Relaxed crystal structures

Fe2GeO4 (Fd-3m), relaxed in r2SCAN+U:
{"group": "Fd-3m", "origin": 2, "cell": {"a": 8.437}, "sites": [["Fe", "16c", 0, 0, 0], ["Ge", "8b", 0.375, 0.375, 0.375], ["O", "32e", 0.2533, 0.2533, 0.2533]]}

CoFeO(AsO4) (C2/c), relaxed in r2SCAN+U:
{"group": "C2/c", "cell": {"a": 7.853, "b": 7.806, "c": 7.244, "beta": 121.2}, "sites": [["Fe", "4a", 0, 0, 0], ["Co", "4d", 0.25, 0.25, 0.5], ["As", "4e", 0, 0.6191, 0.25], ["O", "4e", 0, 0.0989, 0.25], ["O", "8f", 0.0244, 0.7437, 0.0757], ["O", "8f", 0.8009, 0.4885, 0.1335]]}
